Relaxed surfaces of Co2FeGe (Fm-3m)

Miller indices refer to the conventional cell with roughly a = 5.7 Å. A slab's termination, or an adsorbate's site, needn't be the most stable one. Unless it was free, the lattice is the bulk crystal's, which may come from another functional.

A (110) slab with H added as an adsorbate (Co16Fe8Ge8H, net moment 43 μB), relaxed in RPBE with the first 16 atoms held:
33
Lattice="4.0968 5.7937 0 -4.0968 5.7937 0 0 0 20.2852" pbc="T T F"
Ge 0 0 5.673
Ge 0 5.794 5.673
Fe 0 2.897 5.852
Fe 0 8.691 5.852
Co -2.048 4.387 5.953
Co 2.048 4.387 5.953
Co -2.048 7.2 5.953
Co 2.048 7.2 5.953
Co 0 1.432 7.859
Ge -2.048 2.897 7.869
Ge 2.048 2.897 7.869
Co 0 4.362 7.859
Fe -2.048 5.794 7.896
Fe 2.048 5.794 7.896
Co 0 7.226 7.859
Co 0 10.156 7.859
Ge 0 0 9.922
Fe 0 2.901 9.892
Co -2.047 4.332 9.935
Co 2.047 4.332 9.935
Ge 0 5.794 9.887
Co -2.047 7.255 9.935
Co 2.047 7.255 9.935
Fe 0 8.687 9.892
Co 0 1.488 11.837
Co 0 4.335 11.845
Co 0 7.253 11.845
Co 0 10.099 11.837
Fe -2.059 5.794 11.978
Fe 2.059 5.794 11.978
Ge -2.048 2.897 12.105
Ge 2.048 2.897 12.105
H 0 5.792 12.796

A (110) slab with H added as an adsorbate (Co16Fe8Ge8H, net moment 43 μB), relaxed in RPBE with the first 16 atoms held:
33
Lattice="4.0968 5.7937 0 -4.0968 5.7937 0 0 0 20.2852" pbc="T T F"
Ge 0 0 5.673
Ge 0 5.794 5.673
Fe 0 2.897 5.852
Fe 0 8.691 5.852
Co -2.048 4.387 5.953
Co 2.048 4.387 5.953
Co -2.048 7.2 5.953
Co 2.048 7.2 5.953
Co 0 1.432 7.859
Ge -2.048 2.897 7.869
Ge 2.048 2.897 7.869
Co 0 4.362 7.859
Fe -2.048 5.794 7.896
Fe 2.048 5.794 7.896
Co 0 7.226 7.859
Co 0 10.156 7.859
Fe -0.002 2.909 9.896
Co -2.053 4.33 9.929
Co 2.046 4.33 9.93
Ge -4.096 5.794 9.922
Ge 0 5.794 9.886
Co -2.053 7.257 9.929
Co 2.046 7.257 9.93
Fe -0.002 8.679 9.896
Co -0.004 1.497 11.833
Co -0.007 4.353 11.848
Co -0.007 7.235 11.848
Co -0.004 10.09 11.833
Fe -2.068 5.794 11.975
Fe 2.08 5.794 11.958
Ge 2.041 2.901 12.098
Ge 2.041 8.687 12.098
H -0.33 5.794 12.801

A (110) slab with OH added as an adsorbate (Co16Fe8Ge8HO, net moment 43.4 μB), relaxed in RPBE with the first 16 atoms held:
34
Lattice="4.0968 5.7937 0 -4.0968 5.7937 0 0 0 20.2852" pbc="T T F"
Ge 0 0 5.673
Ge 0 5.794 5.673
Fe 0 2.897 5.852
Fe 0 8.691 5.852
Co -2.048 4.387 5.953
Co 2.048 4.387 5.953
Co -2.048 7.2 5.953
Co 2.048 7.2 5.953
Co 0 1.432 7.859
Ge -2.048 2.897 7.869
Ge 2.048 2.897 7.869
Co 0 4.362 7.859
Fe -2.048 5.794 7.896
Fe 2.048 5.794 7.896
Co 0 7.226 7.859
Co 0 10.156 7.859
Fe -0.006 2.907 9.894
Co -2.049 4.334 9.947
Co 2.033 4.331 9.93
Ge -4.092 5.794 9.901
Ge -0.012 5.794 9.894
Co -2.049 7.254 9.947
Co 2.033 7.256 9.93
Fe -0.006 8.681 9.894
Co -0.004 1.481 11.827
Co 0.01 4.325 11.849
Co 0.01 7.262 11.849
Co -0.004 10.107 11.827
Fe 2.108 5.794 11.934
Fe -2.135 5.794 12.017
Ge 2.036 2.929 12.076
Ge 2.036 8.659 12.076
O -0.526 5.794 13.264
H -0.525 5.794 14.233

A (110) slab with OH added as an adsorbate (Co16Fe8Ge8HO, net moment 43 μB), relaxed in RPBE with the first 16 atoms held:
34
Lattice="4.0968 5.7937 0 -4.0968 5.7937 0 0 0 20.2852" pbc="T T F"
Ge 0 0 5.673
Ge 0 5.794 5.673
Fe 0 2.897 5.852
Fe 0 8.691 5.852
Co -2.048 4.387 5.953
Co 2.048 4.387 5.953
Co -2.048 7.2 5.953
Co 2.048 7.2 5.953
Co 0 1.432 7.859
Ge -2.048 2.897 7.869
Ge 2.048 2.897 7.869
Co 0 4.362 7.859
Fe -2.048 5.794 7.896
Fe 2.048 5.794 7.896
Co 0 7.226 7.859
Co 0 10.156 7.859
Fe 0.007 2.891 9.865
Co -2.048 4.346 9.895
Co 2.06 4.331 9.935
Ge 0.018 5.806 9.912
Ge 4.082 5.794 9.912
Co -2.028 7.258 9.931
Fe 0.004 8.669 9.92
Co 2.047 7.247 9.955
Co -0.007 1.491 11.818
Co 0.014 4.274 11.769
Co -0.002 10.113 11.836
Fe -2.082 5.795 11.908
Co -0.01 7.211 11.933
Ge -2.032 2.98 12.02
Fe 2.068 5.752 12.074
Ge -2.035 8.666 12.09
O 0.97 6.415 13.569
H 0.439 5.761 14.055

A (110) slab with OH added as an adsorbate (Co16Fe8Ge8HO, net moment 43.4 μB), relaxed in RPBE with the first 16 atoms held:
34
Lattice="4.0968 5.7937 0 -4.0968 5.7937 0 0 0 20.2852" pbc="T T F"
Ge 0 0 5.673
Ge 0 5.794 5.673
Fe 0 2.897 5.852
Fe 0 8.691 5.852
Co -2.048 4.387 5.953
Co 2.048 4.387 5.953
Co -2.048 7.2 5.953
Co 2.048 7.2 5.953
Co 0 1.432 7.859
Ge -2.048 2.897 7.869
Ge 2.048 2.897 7.869
Co 0 4.362 7.859
Fe -2.048 5.794 7.896
Fe 2.048 5.794 7.896
Co 0 7.226 7.859
Co 0 10.156 7.859
Ge 0 0 9.893
Fe 0 2.88 9.88
Co -2.036 4.338 9.946
Co 2.036 4.338 9.946
Ge 0 5.794 9.906
Co -2.036 7.249 9.946
Co 2.036 7.249 9.946
Fe 0 8.708 9.88
Co 0 1.432 11.828
Co 0 4.209 11.823
Co 0 7.378 11.825
Co 0 10.156 11.828
Fe -2.04 5.794 12.006
Fe 2.04 5.794 12.006
Ge -2.049 2.897 12.079
Ge 2.049 2.897 12.079
O 0 5.792 13.178
H 0 5.791 14.149
